Relaxed structures: C2/c SrSiO3(100) on I4/mmm Ba2HfS4(001)

2 cells of SrSiO3(100) on 6 of Ba2HfS4(001), with [010] along [1-10]; the film is strained by −2.2% and −4.0% in the plane and +2.7% along its normal. The learned potential PET-MAD placed the film on the substrate, for up to three pairs of terminations. DFT then relaxed up to 6 Å on each side of the interface, with the rest of the substrate held and the rest of the film rigid, and the same atoms of each slab alone.

The interface (36 Ba, 18 Hf, 144 O, 72 S, 48 Si and 48 Sr atoms), relaxed in r2SCAN+rVV10:
366
Lattice="4.9221 4.9221 0 -14.7663 14.7663 0 0 0 60.48" pbc="T T F"
S -0.003 4.919 7.226
S 4.919 4.919 7.226
S -4.925 9.841 7.226
S -0.003 9.841 7.226
S -9.847 14.763 7.226
S -4.925 14.763 7.226
Ba -2.458 2.459 7.645
Ba -7.38 7.381 7.645
Ba -2.458 7.381 7.645
Ba -12.302 12.303 7.645
Ba -7.38 12.303 7.645
Ba -12.302 17.225 7.645
Hf -4.921 4.92 9.745
Hf 0.001 4.92 9.745
Hf 4.923 4.92 9.745
Hf -9.843 9.842 9.745
Hf -4.921 9.842 9.745
Hf -9.843 14.764 9.745
S 0.004 2.459 9.786
S -2.46 4.919 9.786
S 2.462 4.919 9.786
S -4.918 7.381 9.786
S 0.004 7.381 9.786
S -7.382 9.841 9.786
S -2.46 9.841 9.786
S -9.84 12.303 9.786
S -4.918 12.303 9.786
S -12.304 14.763 9.786
S -7.382 14.764 9.786
S -9.84 17.225 9.786
Ba -2.461 2.461 12.02
Ba 2.461 2.461 12.02
Ba -7.383 7.383 12.02
Ba -2.461 7.383 12.02
Ba -12.305 12.305 12.02
Ba -7.383 12.305 12.02
S 0 0 12.339
S -4.922 4.922 12.339
S 0 4.922 12.339
S -9.844 9.844 12.339
S -4.922 9.844 12.339
S -9.844 14.766 12.339
S -2.461 2.461 15.094
S 2.461 2.461 15.094
S -7.383 7.383 15.094
S -2.461 7.383 15.094
S -12.305 12.305 15.094
S -7.383 12.305 15.094
Ba 0 0 15.413
Ba -4.922 4.922 15.413
Ba 0 4.922 15.413
Ba -9.844 9.844 15.413
Ba -4.922 9.844 15.413
Ba -9.844 14.766 15.413
Hf -2.461 2.461 17.651
S 0 2.461 17.651
Hf 2.461 2.461 17.651
S -2.461 4.922 17.651
S 2.461 4.922 17.651
Hf -7.383 7.383 17.651
S -4.922 7.383 17.651
Hf -2.461 7.383 17.651
S 0 7.383 17.651
S -7.383 9.844 17.651
S -2.461 9.844 17.651
Hf -12.305 12.305 17.651
S -9.844 12.305 17.651
Hf -7.383 12.305 17.651
S -4.922 12.305 17.651
S -12.305 14.766 17.651
S -7.383 14.766 17.651
S -9.844 17.227 17.651
Ba 0 0 19.889
Ba -4.922 4.922 19.889
Ba 0 4.922 19.889
Ba -9.844 9.844 19.889
Ba -4.922 9.844 19.889
Ba -9.844 14.766 19.889
S -2.461 2.461 20.207
S 2.461 2.461 20.207
S -7.383 7.383 20.207
S -2.461 7.383 20.207
S -12.305 12.305 20.207
S -7.383 12.305 20.207
S 0 0 22.963
S -4.922 4.922 22.963
S 0 4.922 22.963
S -9.844 9.844 22.963
S -4.922 9.844 22.963
S -9.844 14.766 22.963
Ba -2.461 2.461 23.281
Ba 2.461 2.461 23.281
Ba -7.383 7.383 23.281
Ba -2.461 7.383 23.281
Ba -12.305 12.305 23.281
Ba -7.383 12.305 23.281
S -0.095 2.504 25.408
Hf 0.041 0.092 25.486
Hf 0 4.939 25.504
S 2.499 4.903 25.472
S -5.261 7.332 25.477
S 0.102 7.377 25.518
Hf -4.988 9.768 25.549
Hf -9.846 14.788 25.511
S -12.291 14.935 25.489
S -9.663 17.298 25.497
S -2.47 5.07 25.567
S -2.513 9.534 25.614
Hf -0.06 9.874 25.571
S -7.388 10.233 25.579
S -4.658 12.267 25.649
S -7.359 14.669 25.608
Hf -9.767 9.781 25.651
S -10.065 12.314 25.656
Ba -2.551 2.554 27.567
Ba -11.943 17.453 27.656
Ba -7.488 17.304 27.794
S 0.173 4.708 28.043
Ba -7.867 12.707 27.954
S -9.969 15.002 28.018
S 0.09 0.274 28.116
Ba -2.257 7.165 28.08
S -5.02 9.368 28.056
S 0.056 9.766 28.107
Ba -2.694 11.561 28.073
S -9.648 9.757 28.263
Sr -7.061 9.871 30.048
Sr 0.469 2.512 30.165
O 2.853 3.304 30.271
O -1.875 5.991 30.312
O -9.048 13.042 30.266
O -3.85 11.174 30.408
Si -0.773 5.734 31.417
Si -3.748 9.951 31.431
O -7.022 11.739 31.441
Si -8.005 13.013 31.446
O -9.975 16.331 31.448
Si -11.32 17.137 31.432
O 0.084 4.374 31.502
O -2.558 8.922 31.469
O -5.165 8.998 31.504
O 0.353 6.948 31.567
O -7.006 14.32 31.581
O -12.574 16.021 31.628
Sr -3.732 6.674 31.845
Sr -10.97 14.004 31.803
Sr 2.39 5.401 31.959
Sr -4.87 12.882 31.979
O -0.299 1.342 32.231
O -7.615 8.883 32.209
O -11.891 11.947 32.417
O -4.452 4.564 32.528
Si 0.738 7.974 32.827
Si -6.169 8.504 32.757
Si -6.64 15.386 32.807
O -11.362 18.044 32.845
O -1.596 5.712 32.876
O -3.845 10.724 32.931
O -8.864 13 32.874
Si -13.653 15.721 32.865
O -5.809 7.049 33.241
O 2.159 7.466 33.35
O -5.21 14.951 33.367
O -13.268 14.339 33.496
Sr -0.673 3.521 33.925
Sr -1.66 9.748 33.86
Sr -9.111 17.077 33.856
Sr -7.985 10.872 33.965
O 1.432 2.062 34.065
O -0.291 7.592 34.097
O -5.86 9.471 34.066
O -7.674 14.984 34.073
O -10.274 14.716 34.25
Si 2.559 3.264 34.287
O 1.736 4.623 34.3
Si -1.571 6.561 34.3
O -2.895 7.434 34.322
Si -4.753 10.694 34.315
O -5.608 12.035 34.311
Si -8.911 13.904 34.282
O -11.233 17.567 35.443
O -1.139 5.556 35.457
O -3.83 10.223 35.506
O -8.474 12.938 35.464
Sr 1.372 6.514 35.794
Sr -4.778 7.746 35.793
Sr -6.011 13.898 35.794
Sr -12.162 15.129 35.793
O -1.046 2.519 36.126
O -8.43 9.903 36.126
O -0.809 10.141 36.139
O -8.192 17.524 36.139
Si -0.59 1.554 37.297
Si -4.741 4.784 37.298
O -6.628 8.106 37.289
O 1.047 8.385 37.279
Si -7.973 8.937 37.297
Si -12.124 12.167 37.298
O -14.011 15.489 37.289
O -6.336 15.768 37.279
O 3.094 5.384 37.49
O -3.66 6.032 37.485
O -4.289 12.767 37.49
O -11.043 13.415 37.485
Sr -1.546 4.598 37.679
Sr -2.857 10.658 37.684
Sr -8.929 11.981 37.679
Sr -10.24 18.041 37.684
O 0.625 5.406 38.171
O -3.685 8.49 38.16
O -6.758 12.789 38.171
O -11.068 15.873 38.16
O -0.577 2.417 38.726
Si 2.049 5.023 38.732
Si -3.292 7.074 38.728
O -0.667 9.678 38.736
O -7.96 9.8 38.726
Si -5.335 12.406 38.732
Si -10.676 14.457 38.728
O -8.05 17.061 38.736
O 2.444 3.609 39.303
O -1.87 6.688 39.289
O -4.939 10.992 39.303
O -9.253 14.071 39.289
Sr 0.3 7.498 39.782
Sr -5.771 8.825 39.777
Sr -7.083 14.881 39.782
Sr -13.154 16.208 39.777
O 2.414 6.067 39.974
O -4.338 6.714 39.97
O -4.969 13.45 39.974
O -11.722 14.098 39.97
Si -1.426 2.392 40.163
O -2.291 3.712 40.179
Si -5.577 5.621 40.163
Si -8.809 9.775 40.163
O -9.674 11.096 40.179
O -2.001 11.372 40.166
Si -12.96 13.004 40.163
O -9.384 18.755 40.166
O -0.438 1.956 41.323
O -7.821 9.339 41.323
O -0.201 9.581 41.337
O -7.584 16.964 41.337
Sr 3.536 4.353 41.666
Sr -2.619 5.583 41.666
Sr -3.847 11.737 41.666
Sr -10.002 12.966 41.666
O -0.115 6.51 41.998
O -4.799 9.209 42.012
O -7.498 13.893 41.998
O -12.182 16.592 42.012
O 1.687 4.713 43.162
Si 0.342 5.545 43.169
O -2.943 7.454 43.152
Si -3.809 8.774 43.171
O -5.696 12.096 43.162
Si -7.041 12.928 43.169
O -10.327 14.837 43.152
Si -11.192 16.158 43.171
O -0.897 4.452 43.363
O -2.728 10.023 43.358
O -8.28 11.836 43.363
O -10.111 17.406 43.358
Sr 0.536 2.343 43.557
Sr -0.614 8.589 43.551
Sr -6.847 9.726 43.557
Sr -7.997 15.972 43.551
O -3.365 4.474 44.043
O 4.63 5.097 44.033
O -10.748 11.857 44.043
O -2.753 12.48 44.033
Si -1.942 4.091 44.605
O 0.355 6.408 44.599
O -4.657 8.746 44.608
Si -2.361 11.065 44.601
Si -9.325 11.474 44.605
O -7.028 13.791 44.599
O -12.04 16.129 44.608
Si -9.744 18.448 44.601
O -1.547 2.677 45.176
O -8.93 10.06 45.176
O -0.938 10.678 45.162
O -8.321 18.061 45.162
Sr 2.544 5.432 45.65
Sr -4.839 12.815 45.65
Sr -3.69 6.566 45.655
Sr -11.073 13.95 45.655
O -1.576 5.135 45.847
O -3.407 10.705 45.843
O -8.959 12.518 45.847
O -10.79 18.088 45.843
O 1.392 3.057 46.039
Si -0.494 6.382 46.035
Si -4.645 9.612 46.036
O -5.991 10.44 46.039
Si -7.878 13.765 46.035
Si -12.028 16.995 46.036
O -1.36 7.703 46.051
O -8.743 15.086 46.051
O 0.494 5.946 47.196
O -4.191 8.649 47.21
O -6.889 13.329 47.196
O -11.574 16.032 47.21
Sr -0.454 3.422 47.538
Sr -1.687 9.573 47.539
Sr -7.837 10.805 47.538
Sr -9.07 16.956 47.539
O -4.182 5.565 47.855
O 3.513 5.846 47.862
O -11.565 12.948 47.855
O -3.87 13.23 47.862
Si -0.42 0.498 49.034
O -2.343 3.808 49.001
Si -3.695 4.638 49.038
Si -7.803 7.882 49.034
O -9.726 11.191 49.001
O -2.035 11.465 49.044
Si -11.079 12.022 49.038
O -9.418 18.848 49.044
O 0.634 1.767 49.212
O -6.75 9.15 49.212
O 0.024 8.441 49.33
O -7.359 15.825 49.33
Sr 1.494 6.35 49.39
Sr -5.889 13.733 49.39
Sr -4.632 7.757 49.494
Sr -12.015 15.14 49.494
O 0.538 4.232 49.906
O -6.845 11.615 49.906
O -2.431 8.47 50.026
O -9.814 15.853 50.026
O -3.639 5.527 50.441
O 3.635 5.467 50.447
O -11.022 12.91 50.441
O -3.748 12.851 50.447
Si 1.027 2.814 50.467
Si -6.356 10.197 50.467
Si -1.011 8.145 50.597
Si -8.394 15.528 50.597
O 2.533 2.549 50.778
O -4.85 9.932 50.778
Sr -1.475 4.536 51.314
O -0.571 6.77 51.289
Sr -8.858 11.919 51.314
O -7.954 14.153 51.289
Sr -2.823 10.733 51.592
Sr -10.206 18.117 51.592
O 0.007 2.456 51.73
O -7.377 9.839 51.73
O -0.665 9.244 51.819
O -8.048 16.627 51.819
Si -1.239 1.364 51.921
Si -4.467 5.611 51.909
O -5.322 6.916 51.874
O 2.372 7.238 51.856
Si -8.622 8.747 51.921
Si -11.85 12.994 51.909
O -12.705 14.3 51.874
O -5.012 14.621 51.856
O -3.425 5.052 52.994
O 3.78 5.199 53.034
O -10.809 12.436 52.994
O -3.604 12.582 53.034
Sr 0.672 7.697 53.237
Sr -6.712 15.08 53.237

The strained slab of C2/c SrSiO3(100) alone (144 O, 48 Si and 48 Sr atoms), relaxed in r2SCAN+rVV10:
240
Lattice="4.9221 4.9221 0 -14.7663 14.7663 0 0 0 38.4" pbc="T T F"
Sr 0.718 2.721 7.633
Sr -6.664 10.104 7.633
O -1.771 5.843 7.833
O -9.154 13.228 7.833
O 2.988 3.538 7.868
O -4.395 10.921 7.867
Si -0.685 5.74 8.949
Si -8.068 13.124 8.949
O 0.268 4.43 9.017
O -2.526 9.027 8.986
Si -3.832 9.887 8.958
O -7.115 11.813 9.015
O -9.91 16.411 8.986
Si -11.215 17.27 8.959
O 0.402 6.987 9.141
O -5.12 8.773 9.064
O -6.981 14.371 9.141
O -12.503 16.156 9.064
Sr -3.609 6.64 9.309
Sr -10.992 14.024 9.31
O -0.21 1.481 9.587
Sr 2.481 5.499 9.568
O -7.593 8.865 9.587
Sr -4.902 12.882 9.567
O -4.431 4.6 10.091
O -11.814 11.984 10.091
Si -6.216 8.425 10.28
Si -13.599 15.808 10.28
O -1.5 5.69 10.421
Si 0.763 8.014 10.399
O -3.91 10.718 10.423
O -8.883 13.073 10.421
Si -6.62 15.397 10.399
O -11.294 18.101 10.423
O -5.891 7.006 10.858
O -13.274 14.389 10.859
O 2.182 7.521 10.957
O -5.201 14.904 10.957
Sr -1.686 9.732 11.386
Sr -9.069 17.115 11.386
O 1.464 2.084 11.54
Sr -0.626 3.548 11.481
O -5.918 9.467 11.539
Sr -8.009 10.931 11.48
O -0.285 7.618 11.652
O -7.668 15.001 11.652
Si 2.587 3.282 11.829
Si -1.548 6.56 11.832
O -2.893 7.402 11.815
Si -4.796 10.665 11.829
Si -8.931 13.943 11.832
O -10.276 14.785 11.814
O 1.759 4.639 11.861
O -5.624 12.022 11.861
O -1.122 5.571 13.004
O -3.863 10.183 13.009
O -8.505 12.954 13.004
O -11.246 17.566 13.009
Sr 1.371 6.526 13.328
Sr -4.779 7.757 13.327
Sr -6.012 13.909 13.328
Sr -12.162 15.14 13.327
O -1.047 2.531 13.66
O -8.43 9.914 13.66
O -0.81 10.152 13.673
O -8.193 17.535 13.673
Si -0.59 1.565 14.831
Si -4.742 4.795 14.833
O -6.629 8.117 14.824
O 1.046 8.396 14.813
Si -7.973 8.949 14.831
Si -12.125 12.178 14.833
O -14.012 15.5 14.824
O -6.337 15.78 14.813
O 3.093 5.395 15.025
O -3.66 6.043 15.02
O -4.29 12.779 15.025
O -11.044 13.427 15.02
Sr -1.546 4.609 15.213
Sr -2.857 10.669 15.219
Sr -8.929 11.992 15.213
Sr -10.24 18.052 15.219
O 0.624 5.417 15.705
O -3.686 8.501 15.695
O -6.759 12.8 15.705
O -11.069 15.884 15.695
O -0.577 2.428 16.26
Si 2.048 5.034 16.266
Si -3.293 7.085 16.262
O -0.668 9.689 16.27
O -7.96 9.812 16.26
Si -5.335 12.417 16.266
Si -10.676 14.468 16.262
O -8.051 17.072 16.27
O 2.443 3.62 16.838
O -1.87 6.699 16.823
O -4.94 11.003 16.838
O -9.254 14.082 16.823
Sr 0.299 7.509 17.316
Sr -5.772 8.836 17.311
Sr -7.084 14.892 17.316
Sr -13.155 16.219 17.311
O 2.413 6.078 17.508
O -4.339 6.726 17.504
O -4.97 13.461 17.508
O -11.722 14.109 17.504
Si -1.427 2.403 17.697
O -2.292 3.724 17.713
Si -5.577 5.632 17.697
Si -8.81 9.786 17.697
O -9.675 11.107 17.713
O -2.002 11.383 17.701
Si -12.96 13.015 17.697
O -9.385 18.766 17.701
O -0.438 1.967 18.858
O -7.821 9.35 18.858
O -0.202 9.592 18.871
O -7.585 16.975 18.871
Sr 3.536 4.365 19.2
Sr -2.619 5.594 19.201
Sr -3.847 11.748 19.2
Sr -10.003 12.977 19.201
O -0.115 6.521 19.532
O -4.8 9.22 19.546
O -7.499 13.904 19.532
O -12.183 16.603 19.546
O 1.686 4.725 20.696
Si 0.341 5.556 20.704
O -2.944 7.465 20.686
Si -3.81 8.786 20.705
O -5.697 12.108 20.696
Si -7.042 12.939 20.704
O -10.327 14.848 20.686
Si -11.193 16.169 20.705
O -0.897 4.464 20.897
O -2.729 10.034 20.892
O -8.28 11.847 20.897
O -10.112 17.417 20.892
Sr 0.535 2.354 21.091
Sr -0.615 8.6 21.085
Sr -6.848 9.737 21.091
Sr -7.998 15.983 21.085
O -3.366 4.485 21.578
O 4.629 5.108 21.567
O -10.749 11.869 21.578
O -2.754 12.491 21.567
Si -1.943 4.102 22.139
O 0.354 6.419 22.133
O -4.658 8.757 22.143
Si -2.362 11.076 22.135
Si -9.326 11.485 22.139
O -7.029 13.802 22.133
O -12.041 16.14 22.143
Si -9.745 18.459 22.135
O -1.547 2.689 22.71
O -8.93 10.072 22.71
O -0.939 10.69 22.696
O -8.322 18.073 22.696
Sr 2.543 5.443 23.184
Sr -3.691 6.578 23.189
Sr -4.84 12.826 23.184
Sr -11.074 13.961 23.189
O -1.577 5.146 23.381
O -3.407 10.716 23.377
O -8.96 12.529 23.381
O -10.791 18.099 23.377
O 1.391 3.068 23.573
Si -0.495 6.394 23.57
O -1.36 7.714 23.586
Si -4.646 9.623 23.57
O -5.992 10.451 23.573
Si -7.878 13.777 23.57
O -8.744 15.097 23.586
Si -12.029 17.006 23.57
O 0.493 5.957 24.73
O -4.192 8.66 24.744
O -6.89 13.34 24.73
O -11.575 16.043 24.744
Sr -0.455 3.433 25.073
Sr -1.688 9.584 25.073
Sr -7.838 10.816 25.073
Sr -9.071 16.968 25.073
O -4.183 5.576 25.389
O 3.512 5.858 25.396
O -11.566 12.959 25.389
O -3.871 13.241 25.396
O -2.344 3.82 26.535
O -9.727 11.203 26.535
Si -0.421 0.51 26.568
Si -3.696 4.65 26.572
Si -7.804 7.893 26.568
O -2.036 11.476 26.578
Si -11.079 12.033 26.572
O -9.419 18.859 26.578
O 0.633 1.778 26.747
O -6.75 9.161 26.747
Sr 1.493 6.361 26.924
O 0.024 8.453 26.865
Sr -5.89 13.744 26.924
O -7.359 15.836 26.865
Sr -4.633 7.768 27.028
Sr -12.016 15.151 27.028
O 0.537 4.243 27.441
O -6.846 11.626 27.441
O -2.431 8.481 27.56
O -9.814 15.864 27.56
Si 1.026 2.825 28.001
O -3.639 5.538 27.975
O 3.634 5.479 27.982
Si -6.357 10.208 28.001
O -11.022 12.921 27.975
O -3.749 12.862 27.982
Si -1.011 8.156 28.131
Si -8.394 15.539 28.131
O 2.532 2.56 28.312
O -4.851 9.943 28.312
Sr -1.476 4.547 28.849
O -0.571 6.781 28.824
Sr -8.859 11.93 28.849
O -7.954 14.164 28.824
Sr -2.823 10.745 29.126
Sr -10.206 18.128 29.126
O 0.006 2.467 29.265
O -7.377 9.85 29.265
Si -4.468 5.622 29.443
O -5.323 6.928 29.409
O 2.371 7.249 29.39
O -0.666 9.255 29.353
Si -11.851 13.005 29.443
O -12.706 14.311 29.409
O -5.012 14.632 29.39
O -8.049 16.638 29.353
Si -1.24 1.375 29.456
Si -8.623 8.758 29.456
O -3.426 5.064 30.528
O -10.809 12.447 30.528
O 3.779 5.21 30.568
O -3.604 12.593 30.568
Sr 0.671 7.709 30.771
Sr -6.712 15.092 30.771
